Relaxed surfaces of Y3Cu7Si4 (C2/m)

Miller indices refer to the conventional cell with roughly a = 15.0 Å, b = 4.1 Å, c = 9.0 Å, beta = 126.9°. A slab's termination, or an adsorbate's site, needn't be the most stable one. Unless it was free, the lattice is the bulk crystal's, which may come from another functional.

A (20-1) slab (14 Cu, 8 Si and 6 Y atoms), relaxed in r2SCAN with the first 19 atoms held:
28
Lattice="4.0382 0 0 2.0191 7.5032 0 0 0 28.4877" pbc="T T F"
Cu 4.037 2.67 6.729
Cu 2.019 4.026 7.029
Si 4.038 5.049 7.152
Y 2.018 7.103 7.296
Si 2.018 1.705 7.358
Cu 4.038 5.872 9.413
Y 4.038 2.953 9.489
Cu 2.019 0.845 9.609
Si 2.019 7.108 10.178
Cu 2.019 4.786 10.881
Si 2.019 2.464 11.584
Cu 4.038 1.223 12.153
Y 4.038 6.619 12.273
Cu 4.038 3.682 12.4
Cu 2.019 4.879 13.588
Si 2.019 7.332 14.224
Y 2.019 2.068 14.475
Si 4.038 4.308 14.726
Cu 4.038 6.761 15.362
Cu 4.039 0.464 16.581
Y 2.019 5.065 16.608
Cu 4.039 2.939 16.808
Si 2.02 1.654 17.375
Cu 4.039 6.894 18.135
Si 4.038 4.572 18.903
Cu 2.019 3.369 19.021
Cu 2.02 5.859 19.26
Y 4.039 1.373 19.427

A (20-1) slab (14 Cu, 8 Si and 6 Y atoms), relaxed in r2SCAN with the first 20 atoms held:
28
Lattice="4.0382 0 0 2.0191 7.5032 0 0 0 28.4877" pbc="T T F"
Y 4.038 1.357 6.571
Cu 2.019 5.844 6.726
Cu 2.019 3.354 6.973
Si 4.038 4.558 7.086
Cu 4.039 6.882 7.855
Si 2.019 1.639 8.62
Cu 4.038 2.93 9.182
Cu 4.038 0.455 9.437
Y 2.019 5.059 9.381
Cu 4.038 6.761 10.625
Si 4.038 4.308 11.261
Y 2.019 2.068 11.513
Si 2.019 7.332 11.764
Cu 2.019 4.879 12.4
Cu 4.038 3.682 13.588
Y 4.038 6.619 13.715
Cu 4.038 1.223 13.835
Si 2.019 2.464 14.404
Cu 2.019 4.786 15.107
Si 2.019 7.108 15.809
Cu 2.02 0.756 16.448
Y 4.038 2.838 16.57
Cu 4.038 5.79 16.555
Si 2.018 1.626 18.695
Y 2.018 7.028 18.697
Si 4.038 4.978 18.825
Cu 2.019 3.956 18.966
Cu 4.037 2.603 19.318

A (20-1) slab with F added as an adsorbate (28 Cu, 1 F, 16 Si and 12 Y atoms), relaxed in r2SCAN with the first 38 atoms held:
57
Lattice="2.0191 7.5032 0 -8.0763 0 0 0 0 28.4877" pbc="T T F"
Cu -4.039 2.67 6.729
Cu -0.001 2.67 6.729
Cu -6.057 4.026 7.029
Cu -2.019 4.026 7.029
Si -4.038 5.049 7.152
Si 0 5.049 7.152
Y -6.058 7.103 7.296
Y -2.02 7.103 7.296
Si -6.058 1.705 7.358
Si -2.02 1.705 7.358
Cu -4.039 5.872 9.413
Cu 0 5.872 9.413
Y -4.038 2.953 9.489
Y 0 2.953 9.489
Cu -6.057 0.845 9.609
Cu -2.019 0.845 9.609
Si -6.057 7.108 10.178
Si -2.019 7.108 10.178
Cu -6.057 4.786 10.881
Cu -2.019 4.786 10.881
Si -6.057 2.464 11.584
Si -2.019 2.464 11.584
Cu -4.038 1.223 12.153
Cu 0 1.223 12.153
Y -4.038 6.619 12.273
Y 0 6.619 12.273
Cu -4.038 3.682 12.4
Cu 0 3.682 12.4
Cu -6.057 4.879 13.588
Cu -2.019 4.879 13.588
Si -6.057 7.332 14.224
Si -2.019 7.332 14.224
Y -6.057 2.068 14.475
Y -2.019 2.068 14.475
Si -4.038 4.308 14.726
Si 0 4.308 14.726
Cu -4.038 6.761 15.362
Cu 0 6.761 15.362
Cu -4.003 0.448 16.61
Cu -0.04 0.469 16.605
Y -2.01 5.038 16.605
Y -6.064 5.109 16.56
Cu -4.049 2.936 16.842
Cu 0.011 2.938 16.85
Si -6.057 1.573 17.306
Si -2.023 1.655 17.451
Cu -4.03 6.816 18.046
Cu -0.008 6.889 18.135
Cu -6.065 3.417 18.749
Si -4.022 4.537 18.886
Si -0.017 4.555 18.915
Cu -2.016 3.319 19.078
Cu -6.062 5.845 19.215
Cu -2.015 5.832 19.237
Y -4.244 1.349 19.545
Y 0.2 1.34 19.545
F -6.058 1.249 20.824
